Relaxed structures: R-3m LiPb(01-12) on Pm-3m FeCo(110)

2 cells of LiPb(01-12) on 3 of FeCo(110), with [2-1-10] along [1-11]; the film is strained by −1.5% and −1.6% in the plane and +1.9% along its normal. The learned potential PET-MAD placed the film on the substrate, for up to three pairs of terminations. DFT then relaxed up to 6 Å on each side of the interface, with the rest of the substrate held and the rest of the film rigid, and the same atoms of each slab alone.

The interface (18 Co, 18 Fe, 10 Li and 10 Pb atoms), relaxed in r2SCAN+rVV10:
56
Lattice="2.8279 3.9993 0 -5.6559 3.9993 0 0 0 35.84" pbc="T T F"
Fe -2.828 2 6.703
Fe 0 2 6.703
Co -4.242 3.999 6.703
Co -1.414 3.999 6.703
Co 1.414 3.999 6.703
Fe -2.828 5.999 6.703
Fe 0 0 8.703
Co -1.414 2 8.703
Co 1.414 2 8.703
Fe -2.828 3.999 8.703
Fe 0 3.999 8.703
Co -1.414 5.999 8.703
Fe -2.828 2 10.703
Fe 0 2 10.703
Co -4.242 3.999 10.703
Co -1.414 3.999 10.703
Co 1.414 3.999 10.703
Fe -2.828 5.999 10.703
Co -1.412 1.998 12.69
Co 1.412 2.001 12.69
Fe -5.654 3.999 12.703
Fe -2.828 4 12.701
Fe -0.002 4 12.702
Co -1.414 5.999 12.691
Fe -2.824 1.997 14.696
Fe 0 1.999 14.705
Co -4.237 4.006 14.697
Co -1.419 3.993 14.696
Co 1.413 3.998 14.696
Fe -2.831 6.002 14.7
Co -1.42 1.958 16.607
Co 1.416 2.037 16.616
Co -1.408 6 16.552
Fe -0.019 4.004 16.721
Fe -2.82 7.986 16.72
Fe -2.825 4.004 16.765
Pb -1.451 3.026 19.108
Li 1.392 3.966 19.111
Pb -4.282 4.91 19.104
Li -1.484 5.973 19.098
Li -0.038 1.974 21.586
Li -2.862 3.969 21.626
Pb -0.042 4.984 21.643
Pb -2.859 6.96 21.658
Pb -1.45 2.97 24.188
Li 1.378 3.97 24.188
Pb -4.277 4.969 24.188
Li -1.45 5.969 24.188
Li -0.038 1.981 26.668
Li -2.866 3.98 26.668
Pb -0.037 4.981 26.754
Pb -2.865 6.981 26.754
Pb -1.46 2.978 29.219
Li 1.369 3.978 29.233
Pb -4.288 4.978 29.219
Li -1.459 5.978 29.233

The strained slab of R-3m LiPb(01-12) alone (10 Li and 10 Pb atoms), relaxed in r2SCAN+rVV10:
20
Lattice="2.8279 3.9993 0 -5.6559 3.9993 0 0 0 24" pbc="T T F"
Li 1.374 3.947 6.944
Pb -1.45 2.956 6.966
Pb -4.273 4.952 6.966
Li -1.456 5.942 6.95
Pb -0.003 4.997 9.405
Pb -2.832 6.997 9.405
Li 0.01 2.015 9.505
Li -2.819 4.015 9.509
Pb -1.442 2.959 12.008
Li 1.386 3.958 12.008
Pb -4.27 4.958 12.008
Li -1.442 5.958 12.008
Li -0.03 1.969 14.488
Li -2.858 3.969 14.488
Pb -0.03 4.97 14.574
Pb -2.857 6.969 14.574
Pb -1.453 2.967 17.04
Pb -4.281 4.967 17.04
Li 1.377 3.967 17.053
Li -1.451 5.967 17.053
